Relaxed structures from a DFT study of interstitial H in amorphous In-Ga-Zn oxide (In:Ga:Zn = 3:1:1)

They can include metastable forms and reference structures, such as a clean host or a free molecule. Learned potentials proposed many of the starting structures, and made any amorphous part.

A periodic cell (Ga14HIn42O98Zn14, charge +1), relaxed in r2SCAN:
169
Lattice="12.9744 0 0 0 12.9744 0 0 0 12.9744" pbc="T T T"
O 9.014 6.745 0.021
O 2.939 7.816 0.197
O 1.534 0.907 0.477
In 3.344 2.019 0.544
O 10.066 4.266 0.512
In 0.98 6.919 0.455
O 4.558 0.375 0.628
O 5.128 3.267 0.633
O 7.992 1.554 0.714
O 11.839 2.437 0.66
In 10.47 11.777 0.781
O 0.264 5.02 1.058
O 5.931 7.456 1.12
O 12.334 10.704 1.119
Zn 5.039 5.304 1.246
In 1.016 12.054 1.182
In 9.881 2.252 1.328
O 11.772 7.408 1.426
In 6.223 9.604 1.378
O 2.395 10.611 1.5
Zn 8.915 5.453 1.553
In 6.877 2.958 1.816
O 6.954 5.048 1.818
O 9.484 10.479 2.095
O 3.438 5.711 2.193
Zn 3.421 7.642 2.213
O 10.255 0.305 2.258
O 6.736 11.579 2.265
O 1.29 7.786 2.411
In 5.316 0.01 2.462
O 2.91 2.462 2.485
Zn 12.17 5.745 2.543
In 12.68 9.149 2.524
O 4.397 9.275 2.689
Zn 6.862 6.871 2.837
O 8.778 3.105 2.897
O 8.916 6.736 2.996
O 0.45 12.828 3.1
O 5.827 1.845 3.246
O 7.122 8.929 3.192
Ga 3.1 10.52 3.241
In 8.578 12.032 3.211
In 2.476 4.275 3.332
O 3.558 12.362 3.407
In 9.213 8.885 3.501
Zn 11.608 0.483 3.653
In 2.107 1.014 3.717
O 11.066 4.704 3.715
O 0.703 5.272 3.928
O 1.261 10.164 3.942
O 11.306 8.716 3.981
Zn 1.31 7.017 4.239
Zn 5.434 8.867 4.35
O 1.3 2.8 4.641
O 8.399 0.52 4.689
Ga 5.035 2.556 4.74
O 4.154 4.194 4.729
In 9.626 5.802 4.714
O 6 6.897 4.67
O 3.124 7.558 4.673
In 9.142 2.473 4.835
O 9.004 10.636 4.816
O 11.264 1.987 4.908
Ga 0.458 11.603 4.861
O 11.639 11.95 4.921
In 12.459 3.864 5.025
O 3.826 10.322 5.123
O 3.703 1.412 5.266
O 9.143 7.769 5.505
Zn 4.135 12.467 5.453
In 4.278 6.104 5.639
O 1.555 12.918 5.578
O 8.513 4.364 5.703
In 2.19 9.134 5.826
Zn 7.421 10.661 5.845
O 6.448 2.524 5.94
In 11.374 8.06 5.925
O 5.991 12.008 5.935
O 0.519 7.746 5.953
O 11.093 6 6.336
O 6.32 9.125 6.252
In 7.286 7.276 6.373
In 10.296 11.333 6.383
In 7.373 0.583 6.549
In 2.029 2.256 6.507
H 3.863 3.803 6.468
O 0.894 10.68 6.595
Ga 7.044 4.058 6.772
In 11.507 1.379 7.013
O 9.332 1.819 7.029
O 12.786 3.134 6.997
O 2.67 5.757 7.008
O 5.92 5.56 7.071
In 4.862 10.324 7.148
O 3.639 3.369 7.313
O 11.022 9.552 7.349
O 8.42 11.706 7.288
Zn 0.941 6.503 7.431
Ga 1.806 12.259 7.436
O 3.415 8.879 7.535
O 3.675 12.07 7.464
O 11.51 12.41 7.773
O 1.479 1.028 8
O 8.174 6.599 8.139
In 10.232 6.094 8.255
In 12.86 10.085 8.362
O 6.588 0.779 8.495
O 7.313 3.542 8.54
Ga 3.301 4.835 8.569
O 12.742 5.681 8.716
O 0.889 8.262 8.915
O 5.807 10.723 9.028
In 9.242 2.442 9.098
In 12.485 3.659 9.111
Ga 2.745 8.286 9.101
O 1.376 11.366 9.062
O 11.44 1.82 9.162
In 4.807 12.699 9.22
O 4.189 1.66 9.326
Ga 5.816 2.54 9.266
In 6.557 5.758 9.307
Zn 10.108 9.288 9.283
In 7.744 11.86 9.277
O 1.835 3.824 9.395
O 10.319 4.353 9.355
O 3.263 6.531 9.443
O 10.877 7.601 9.509
Zn 2.346 1.882 9.577
O 4.904 4.356 9.621
O 9.126 0.341 9.873
In 11.146 12.753 9.905
O 8.557 10.067 10.018
O 11.582 10.611 9.969
In 12.737 6.965 10.367
O 5.859 7.494 10.533
O 1.101 0.844 10.638
Ga 1.835 12.148 10.645
O 3.493 8.99 10.657
In 5.719 9.561 10.794
O 3.637 12.06 10.832
O 7.641 5.443 11.029
O 6.522 12.493 10.973
O 6.243 2.472 11.081
O 9.186 2.648 11.192
Ga 1.7 4.22 11.231
O 12.93 3.514 11.4
In 9.489 4.721 11.422
In 3.756 6.878 11.435
O 1.587 6.001 11.542
In 7.862 1.027 11.687
Ga 5.055 3.735 11.723
O 3.13 3.252 11.832
O 11.398 5.891 11.843
Ga 8.79 10.111 11.877
In 12.307 10.188 11.905
O 0.056 8.245 12.003
O 1.271 11.054 12.033
O 11.737 12.589 12.02
In 12.907 1.421 12.219
O 5.059 5.523 12.247
Zn 5.058 12.253 12.2
O 10.402 9.236 12.307
In 7.005 6.956 12.353
O 7.282 9.203 12.377
O 8.947 11.859 12.391
In 2.925 9.832 12.597
O 4.959 10.32 12.692
Ga 10.703 7.447 12.867
Ga 11.954 4.259 12.972

A periodic cell (Ga14HIn42O98Zn14, charge +1), relaxed in HSE06:
169
Lattice="12.9744 0 0 0 12.9744 0 0 0 12.9744" pbc="T T T"
O 9.013 6.773 0.032
O 2.908 7.81 0.198
In 0.949 6.918 0.444
O 1.52 0.888 0.472
In 3.33 2.008 0.546
O 10.052 4.265 0.499
O 4.553 0.38 0.624
O 11.809 2.425 0.612
O 5.12 3.261 0.647
O 7.992 1.595 0.684
In 10.468 11.756 0.797
O 0.232 5.025 1.04
O 5.967 7.456 1.101
O 12.337 10.695 1.119
Zn 5.058 5.321 1.238
In 1.011 12.045 1.187
In 9.876 2.245 1.322
O 11.76 7.408 1.42
In 6.215 9.598 1.376
Zn 8.907 5.473 1.545
O 2.398 10.622 1.501
In 6.879 2.961 1.82
O 6.956 5.037 1.84
O 9.504 10.48 2.137
O 3.463 5.701 2.213
Zn 3.376 7.63 2.234
O 10.254 0.296 2.251
O 6.738 11.585 2.269
In 5.321 0.011 2.446
O 1.251 7.762 2.413
O 2.87 2.446 2.473
Zn 12.178 5.731 2.545
In 12.655 9.131 2.523
O 4.386 9.262 2.674
Zn 6.873 6.878 2.843
O 8.785 3.072 2.894
O 8.922 6.73 3.02
O 0.467 12.816 3.104
O 5.819 1.844 3.232
O 7.12 8.94 3.183
Ga 3.104 10.514 3.24
In 8.574 12.019 3.228
In 2.504 4.257 3.326
O 3.585 12.348 3.408
In 9.201 8.884 3.525
Zn 11.608 0.45 3.656
In 2.125 0.989 3.719
O 11.09 4.731 3.768
O 0.737 5.226 3.927
O 1.273 10.149 3.944
O 11.299 8.696 3.986
Zn 1.292 6.99 4.253
Zn 5.43 8.885 4.351
O 8.396 0.517 4.694
Ga 5.047 2.547 4.742
O 1.313 2.756 4.652
O 4.157 4.182 4.727
In 9.632 5.812 4.741
O 5.984 6.922 4.672
O 3.106 7.539 4.678
In 9.143 2.464 4.829
O 9.006 10.641 4.838
O 11.256 1.969 4.903
Ga 0.478 11.584 4.867
O 11.662 11.926 4.93
In 12.483 3.806 4.996
O 3.847 10.293 5.122
O 3.72 1.4 5.256
O 9.116 7.774 5.508
Zn 4.147 12.447 5.456
In 4.283 6.094 5.623
O 1.602 12.878 5.569
O 8.517 4.354 5.685
In 2.203 9.12 5.826
O 6.456 2.52 5.936
In 11.375 8.076 5.934
Zn 7.437 10.66 5.895
O 0.517 7.745 5.956
O 6.001 12.004 5.959
O 6.324 9.131 6.281
O 11.05 6.059 6.383
In 7.267 7.283 6.369
In 10.307 11.343 6.389
In 2.056 2.221 6.496
H 3.84 3.811 6.452
In 7.377 0.58 6.554
O 0.913 10.665 6.601
Ga 7.052 4.057 6.762
In 11.482 1.404 7.022
O 9.329 1.835 7.03
O 12.759 3.134 6.987
O 5.931 5.557 7.039
O 2.704 5.788 7.02
In 4.868 10.317 7.17
O 3.608 3.381 7.292
O 11.049 9.573 7.342
O 8.439 11.724 7.306
Zn 0.952 6.505 7.436
Ga 1.825 12.243 7.439
O 3.691 12.057 7.472
O 3.403 8.9 7.552
O 11.486 12.447 7.769
O 1.495 1.015 7.982
O 8.136 6.609 8.137
In 10.176 6.112 8.271
In 12.885 10.074 8.365
O 6.596 0.775 8.494
O 7.31 3.542 8.528
Ga 3.299 4.843 8.568
O 12.78 5.673 8.738
O 0.892 8.265 8.931
In 9.243 2.454 9.087
In 12.473 3.67 9.096
Ga 2.746 8.284 9.114
O 5.811 10.729 9.051
O 1.378 11.369 9.061
O 11.437 1.836 9.168
In 4.821 12.712 9.21
O 4.2 1.666 9.298
Ga 5.809 2.566 9.261
O 10.314 4.368 9.341
In 6.545 5.766 9.309
Zn 10.134 9.309 9.284
In 7.749 11.879 9.29
O 1.847 3.822 9.399
O 3.25 6.534 9.465
O 10.876 7.604 9.492
Zn 2.351 1.88 9.563
O 4.907 4.377 9.585
O 9.131 0.355 9.883
In 11.137 12.757 9.898
O 8.588 10.102 10.013
O 11.611 10.621 9.958
In 12.72 6.961 10.36
O 5.85 7.5 10.537
O 1.131 0.839 10.648
Ga 1.846 12.138 10.647
O 3.489 8.983 10.676
In 5.692 9.557 10.796
O 3.649 12.073 10.809
O 7.67 5.5 11.007
O 6.536 12.53 10.98
O 6.224 2.504 11.074
O 9.146 2.677 11.158
Ga 1.693 4.218 11.225
O 12.93 3.508 11.392
In 9.482 4.724 11.414
In 3.74 6.871 11.448
O 1.579 5.992 11.555
In 7.844 1.071 11.671
O 3.12 3.253 11.85
Ga 5.034 3.73 11.754
O 11.373 5.886 11.828
Ga 8.791 10.123 11.868
In 12.309 10.191 11.896
O 0.012 8.23 11.999
O 1.283 11.03 12.027
O 11.746 12.583 11.998
In 12.912 1.409 12.206
O 5.05 5.52 12.235
Zn 5.054 12.255 12.189
In 7.025 6.993 12.331
O 10.404 9.247 12.298
O 7.273 9.226 12.355
O 8.965 11.851 12.414
In 2.927 9.821 12.619
O 4.952 10.32 12.692
Ga 10.706 7.456 12.856
Ga 11.938 4.251 12.95

A periodic cell (Ga14HIn42O98Zn14, charge +1), relaxed in r2SCAN:
169
Lattice="12.9744 0 0 0 12.9744 0 0 0 12.9744" pbc="T T T"
O 8.947 6.586 0.029
Ga 11.979 4.277 0.095
O 3.038 7.824 0.133
O 1.605 0.751 0.253
In 3.356 1.916 0.487
In 1.247 6.811 0.486
O 4.654 0.352 0.582
O 8.026 1.55 0.636
O 5.153 3.186 0.619
O 10.093 4.213 0.562
O 11.945 2.456 0.745
In 10.434 11.761 0.752
O 12.316 10.699 1.064
O 0.25 5.09 1.186
In 0.994 12.03 1.185
In 9.937 2.19 1.293
O 5.933 7.458 1.266
Zn 5.005 5.084 1.354
In 6.337 9.606 1.444
O 2.427 10.607 1.4
O 11.291 7.571 1.605
Zn 8.965 5.354 1.674
In 6.948 2.904 1.79
Zn 4.013 7.574 1.796
O 6.929 4.995 1.851
O 10.254 0.277 2.249
O 3.362 5.712 2.174
O 9.581 10.436 2.174
O 6.81 11.565 2.242
O 2.785 2.259 2.438
In 5.31 12.884 2.432
Zn 12.129 6.087 2.538
O 0.817 7.488 2.487
In 12.474 9.141 2.495
O 4.407 9.259 2.707
O 8.849 3.094 2.878
Zn 6.957 6.81 2.931
O 8.959 6.622 3.101
O 0.442 12.789 3.109
O 5.892 1.74 3.166
In 2.562 4.101 3.217
Ga 3.049 10.456 3.188
O 7.145 8.888 3.267
In 8.632 11.995 3.253
O 3.545 12.306 3.377
In 9.245 8.825 3.603
Zn 11.601 0.458 3.662
O 1.227 10.05 3.819
In 2.075 0.898 3.899
O 11.391 4.965 3.881
Zn 1.692 7.087 4.087
O 11.34 8.741 4.166
Zn 5.288 8.687 4.403
O 1.245 5.218 4.465
O 4.203 3.999 4.623
O 8.44 0.492 4.715
Ga 5.201 2.438 4.687
O 6.021 6.759 4.662
O 1.398 2.699 4.786
O 11.231 1.973 4.885
In 9.084 2.488 4.858
In 9.808 5.927 4.893
O 3.36 7.513 4.921
O 8.977 10.62 4.86
Ga 0.34 11.369 4.876
O 11.583 11.959 4.946
In 12.526 3.716 5.056
O 3.737 10.298 5.13
O 3.841 1.338 5.283
H 1.689 5.146 5.351
Zn 4.17 12.337 5.384
O 9.031 7.802 5.539
In 4.381 5.834 5.63
O 1.618 12.508 5.592
O 6.655 2.531 5.805
O 8.623 4.417 5.764
Zn 7.378 10.53 5.832
In 2.165 9.104 5.894
O 6.015 11.936 5.869
O 0.824 7.45 6.073
In 11.834 8.254 6.1
O 6.192 9.061 6.27
In 7.259 7.257 6.391
O 0.336 10.128 6.362
In 10.235 11.31 6.418
In 2.755 2.782 6.482
O 11.147 6.307 6.513
In 7.379 0.508 6.562
Ga 7.096 4.061 6.765
O 2.59 4.988 6.783
In 11.408 1.415 7.065
O 9.25 1.808 7.067
O 12.351 3.299 7.072
O 5.954 5.565 7.078
In 4.843 10.353 7.184
O 8.35 11.66 7.344
Ga 1.994 12.656 7.397
O 10.878 9.566 7.489
O 3.787 12.196 7.485
Zn 1.155 6.26 7.588
O 1.673 1.455 7.651
O 3.218 9.184 7.67
O 4.374 3.338 7.789
O 11.449 12.425 7.831
O 8.137 6.651 8.207
In 10.2 6.244 8.337
O 6.397 0.803 8.409
In 12.712 10.431 8.372
O 7.211 3.585 8.545
Ga 3.365 4.767 8.608
O 1.369 11.642 8.819
O 12.774 5.751 8.855
O 2.773 6.611 8.931
Ga 5.56 2.443 9.047
In 9.159 2.551 9.1
Ga 2.481 8.466 9.137
O 5.787 10.692 9.083
O 11.34 1.86 9.232
In 12.345 3.738 9.152
In 6.614 5.693 9.331
O 0.661 8.67 9.266
Zn 10.057 9.308 9.317
In 7.716 11.826 9.344
O 1.836 3.833 9.378
O 10.243 4.455 9.399
In 4.767 12.625 9.361
Zn 2.222 1.894 9.479
O 4.035 1.502 9.74
O 10.76 7.616 9.765
O 8.975 0.418 9.881
O 4.639 4.926 9.981
In 11 12.853 10.042
O 8.418 9.975 10.054
O 11.474 10.736 10.075
O 0.945 0.826 10.485
In 12.695 7.053 10.462
O 5.845 7.426 10.535
O 3.495 8.843 10.631
Ga 1.764 12.168 10.589
In 5.799 9.461 10.805
O 6.13 2.647 10.871
O 3.532 11.813 10.9
O 6.445 12.576 10.96
O 7.542 5.331 11.114
O 9.134 2.718 11.193
Ga 1.698 4.208 11.2
In 3.801 6.74 11.158
O 12.93 3.554 11.437
In 9.463 4.779 11.502
O 1.729 6 11.502
In 7.669 1.24 11.593
Ga 5.007 3.829 11.727
O 3.104 3.328 11.944
O 11.406 5.873 11.946
Ga 8.777 9.992 11.896
In 12.292 10.048 11.899
O 1.183 10.982 11.889
O 11.625 12.762 12.103
In 12.915 1.458 12.2
O 0.06 8.131 12.243
Zn 5.044 12.127 12.216
O 10.388 9.143 12.271
O 5.013 5.585 12.442
O 8.933 11.729 12.358
In 6.913 6.83 12.451
O 7.304 9.057 12.459
In 2.931 9.851 12.469
O 5.014 10.225 12.685
Ga 10.606 7.394 12.902

A periodic cell (Ga14HIn42O98Zn14, charge +1), relaxed in HSE06:
169
Lattice="12.9744 0 0 0 12.9744 0 0 0 12.9744" pbc="T T T"
O 8.928 6.613 0.038
Ga 11.959 4.277 0.065
O 3.007 7.822 0.154
O 1.573 0.762 0.297
In 3.336 1.916 0.505
O 10.076 4.218 0.544
In 1.199 6.835 0.459
O 4.609 0.338 0.592
O 8.027 1.589 0.604
O 5.151 3.17 0.619
O 11.911 2.457 0.703
In 10.44 11.751 0.774
O 0.217 5.11 1.143
O 12.324 10.692 1.068
O 5.938 7.457 1.25
In 0.994 12.03 1.212
In 9.929 2.192 1.29
Zn 5.036 5.08 1.344
In 6.325 9.603 1.44
O 2.432 10.627 1.408
O 11.321 7.564 1.574
Zn 8.945 5.371 1.654
In 6.947 2.894 1.795
Zn 4.009 7.558 1.798
O 6.938 4.972 1.88
O 10.251 0.276 2.246
O 3.415 5.691 2.21
O 9.608 10.443 2.217
O 6.802 11.564 2.252
In 5.302 12.878 2.42
O 2.773 2.263 2.451
Zn 12.127 6.071 2.533
O 0.818 7.488 2.48
In 12.462 9.127 2.502
O 4.404 9.258 2.702
O 8.846 3.05 2.879
Zn 6.968 6.821 2.931
O 8.978 6.623 3.103
O 0.457 12.794 3.124
O 5.886 1.728 3.157
In 2.608 4.097 3.234
O 7.153 8.893 3.243
Ga 3.048 10.452 3.195
In 8.624 11.981 3.267
O 3.562 12.3 3.395
In 9.235 8.829 3.628
Zn 11.597 0.434 3.672
O 1.228 10.049 3.817
In 2.086 0.896 3.914
O 11.417 4.972 3.92
Zn 1.652 7.07 4.106
O 11.334 8.715 4.167
Zn 5.285 8.705 4.405
O 1.27 5.185 4.462
O 4.229 3.989 4.631
O 8.444 0.481 4.725
Ga 5.214 2.422 4.688
O 6.001 6.786 4.652
O 1.407 2.682 4.81
O 11.228 1.962 4.896
In 9.089 2.472 4.853
In 9.809 5.924 4.894
O 3.335 7.495 4.933
O 8.973 10.622 4.883
Ga 0.361 11.361 4.888
O 11.602 11.934 4.953
In 12.538 3.685 5.057
O 3.744 10.275 5.136
O 3.85 1.337 5.288
H 1.711 5.117 5.345
Zn 4.176 12.325 5.397
O 8.994 7.78 5.529
In 4.381 5.832 5.61
O 1.634 12.505 5.599
O 8.628 4.401 5.744
O 6.661 2.519 5.805
In 2.182 9.085 5.91
Zn 7.39 10.54 5.886
O 6.018 11.937 5.905
O 0.813 7.449 6.069
In 11.839 8.255 6.1
O 6.195 9.069 6.29
In 7.229 7.257 6.379
O 0.37 10.122 6.369
In 10.243 11.323 6.42
In 2.772 2.776 6.489
O 11.107 6.342 6.53
In 7.385 0.506 6.571
Ga 7.101 4.058 6.751
O 2.601 4.975 6.773
O 5.95 5.553 7.039
In 11.387 1.428 7.079
O 9.247 1.817 7.074
O 12.344 3.291 7.071
In 4.846 10.345 7.205
O 8.366 11.679 7.363
Ga 2.006 12.658 7.402
O 10.904 9.588 7.468
O 3.791 12.176 7.498
Zn 1.167 6.251 7.584
O 1.713 1.453 7.659
O 3.225 9.182 7.684
O 4.374 3.339 7.796
O 11.435 12.448 7.827
O 8.09 6.646 8.191
In 10.135 6.248 8.323
O 6.407 0.809 8.409
In 12.733 10.426 8.366
O 7.211 3.595 8.532
Ga 3.364 4.767 8.607
O 1.356 11.66 8.818
O 12.804 5.734 8.871
O 2.774 6.609 8.915
Ga 5.564 2.45 9.04
In 9.159 2.56 9.089
In 12.325 3.748 9.144
Ga 2.483 8.452 9.145
O 5.794 10.694 9.104
O 11.337 1.868 9.239
O 0.664 8.662 9.238
In 6.594 5.687 9.327
Zn 10.083 9.335 9.304
O 1.856 3.832 9.388
O 10.236 4.465 9.372
In 7.721 11.838 9.361
In 4.781 12.633 9.351
Zn 2.242 1.897 9.489
O 4.058 1.5 9.734
O 10.748 7.618 9.71
O 8.98 0.423 9.895
O 4.638 4.944 9.975
O 8.46 10.013 10.049
In 10.994 12.853 10.037
O 11.507 10.746 10.065
In 12.655 7.068 10.422
O 0.988 0.826 10.517
O 5.822 7.439 10.544
Ga 1.773 12.155 10.588
O 3.474 8.826 10.653
In 5.749 9.464 10.814
O 6.128 2.68 10.862
O 3.544 11.816 10.871
O 6.451 12.605 10.964
O 7.575 5.401 11.081
O 9.103 2.748 11.157
Ga 1.695 4.209 11.2
In 3.798 6.73 11.174
O 12.929 3.553 11.428
In 9.455 4.785 11.488
O 1.761 5.989 11.519
In 7.653 1.281 11.574
Ga 4.985 3.819 11.738
O 11.37 5.88 11.915
Ga 8.778 9.993 11.89
In 12.294 10.06 11.899
O 1.197 10.965 11.885
O 3.095 3.313 11.953
O 11.627 12.758 12.087
In 12.914 1.448 12.198
O 0.053 8.134 12.186
Zn 5.029 12.143 12.201
O 10.393 9.14 12.25
O 5.029 5.577 12.431
In 6.912 6.861 12.428
O 7.285 9.08 12.438
O 8.948 11.707 12.398
In 2.922 9.837 12.496
O 4.995 10.233 12.684
Ga 10.592 7.396 12.894

A periodic cell (Ga14HIn42O98Zn14, charge +1), relaxed in r2SCAN:
169
Lattice="12.9744 0 0 0 12.9744 0 0 0 12.9744" pbc="T T T"
Ga 11.98 4.267 0.043
O 9.01 6.63 0.029
O 1.584 0.762 0.27
In 1.153 6.884 0.343
In 3.331 1.937 0.51
O 4.649 0.385 0.584
O 10.098 4.237 0.592
O 7.998 1.571 0.652
O 11.913 2.447 0.697
O 5.129 3.22 0.668
In 10.435 11.737 0.793
O 0.323 5.066 1.052
O 12.324 10.676 1.111
In 0.986 12.029 1.2
In 9.913 2.209 1.293
O 5.966 7.491 1.264
O 2.536 10.731 1.35
Zn 4.988 5.11 1.398
In 6.373 9.64 1.423
O 11.532 7.341 1.625
Zn 4.031 7.643 1.605
Zn 8.968 5.411 1.669
In 6.928 2.92 1.829
O 6.916 5.023 1.907
O 1.248 7.947 2.133
O 10.256 0.29 2.248
O 9.546 10.434 2.206
O 3.388 5.772 2.31
O 6.807 11.585 2.252
In 5.286 12.885 2.43
O 2.791 2.243 2.475
In 12.507 9.053 2.493
Zn 12.242 5.753 2.603
O 4.394 9.226 2.685
O 8.817 3.072 2.887
Zn 6.903 6.839 2.966
O 8.909 6.695 3.085
Ga 3.057 10.444 3.139
O 0.455 12.804 3.136
O 5.888 1.719 3.19
In 2.427 4.063 3.279
O 7.128 8.937 3.289
In 8.625 12.015 3.285
Zn 2.01 6.839 3.396
O 3.572 12.278 3.457
Zn 11.599 0.514 3.662
In 9.231 8.853 3.654
O 11.162 4.768 3.86
O 0.858 5.31 3.889
O 1.272 10.087 3.851
In 2.085 0.912 3.953
O 11.353 8.699 4.16
Zn 5.423 8.887 4.391
O 4.179 3.969 4.594
O 8.491 0.514 4.742
Ga 5.181 2.414 4.702
O 5.856 6.895 4.679
O 1.415 2.778 4.83
Ga 0.317 11.423 4.836
O 11.296 2.001 4.918
In 9.165 2.514 4.857
In 9.752 5.926 4.857
O 8.974 10.631 4.895
O 11.555 11.98 4.903
In 12.561 3.869 5.103
O 2.938 7.166 5.065
O 3.818 10.139 5.109
O 3.818 1.335 5.326
Zn 4.211 12.332 5.408
H 2.136 6.879 5.592
O 8.987 7.783 5.554
O 1.614 12.509 5.605
In 4.408 5.727 5.653
O 6.621 2.508 5.835
O 8.593 4.414 5.761
In 2.063 9.16 5.82
O 6.04 11.947 5.886
Zn 7.424 10.561 5.957
In 11.836 8.216 6.11
O 0.818 7.495 6.338
O 0.268 10.171 6.325
In 7.222 7.248 6.42
O 6.255 9.089 6.358
In 10.27 11.332 6.416
In 2.749 2.81 6.526
O 11.131 6.26 6.454
In 7.401 0.536 6.571
Ga 7.11 4.015 6.793
O 2.663 4.986 6.86
In 11.444 1.442 7.057
O 9.271 1.835 7.078
O 12.391 3.328 7.099
O 5.984 5.536 7.061
In 4.807 10.305 7.2
O 8.395 11.698 7.377
Ga 1.986 12.658 7.407
O 10.862 9.556 7.468
O 3.777 12.162 7.472
O 3.162 9.142 7.588
O 1.678 1.454 7.673
Zn 1.195 6.157 7.664
O 4.415 3.31 7.817
O 11.483 12.439 7.818
O 8.136 6.634 8.222
In 10.199 6.2 8.294
O 6.412 0.79 8.433
In 12.706 10.41 8.362
O 7.228 3.572 8.581
Ga 3.42 4.75 8.644
O 12.742 5.722 8.848
O 1.368 11.621 8.813
O 2.833 6.617 8.993
Ga 5.569 2.423 9.086
In 9.174 2.536 9.121
Ga 2.479 8.472 9.106
O 5.79 10.699 9.073
O 11.346 1.843 9.236
In 12.338 3.719 9.186
O 0.67 8.702 9.313
Zn 10.008 9.298 9.271
O 1.876 3.835 9.395
O 10.231 4.442 9.399
In 6.654 5.669 9.371
In 7.715 11.845 9.361
In 4.764 12.605 9.355
Zn 2.229 1.895 9.505
O 10.721 7.607 9.705
O 4.037 1.474 9.759
O 8.987 0.42 9.908
O 4.69 4.917 10.006
O 11.431 10.717 10.042
In 11.007 12.835 10.024
O 8.401 9.977 10.073
In 12.651 7.071 10.395
O 0.941 0.809 10.479
O 5.887 7.422 10.547
O 3.552 8.905 10.55
Ga 1.754 12.152 10.582
In 5.836 9.463 10.792
O 6.117 2.645 10.914
O 3.523 11.813 10.916
O 6.447 12.583 10.971
In 3.817 6.768 11.117
O 9.151 2.717 11.22
Ga 1.693 4.226 11.211
O 7.533 5.299 11.182
O 12.936 3.52 11.401
O 1.684 6.028 11.432
In 9.473 4.786 11.517
In 7.666 1.251 11.614
Ga 5.011 3.854 11.77
O 11.408 5.833 11.898
Ga 8.798 9.988 11.913
In 12.25 10.112 11.893
O 1.173 10.962 11.879
O 3.1 3.351 11.965
O 11.662 12.675 12.093
In 12.902 1.428 12.187
O 12.851 8.131 12.189
Zn 5.044 12.154 12.224
O 10.391 9.158 12.372
In 2.967 9.896 12.412
O 8.942 11.725 12.386
O 4.988 5.614 12.477
In 6.945 6.844 12.47
O 7.322 9.06 12.468
O 5.05 10.244 12.671
Ga 10.723 7.379 12.934
O 3.048 7.832 12.945
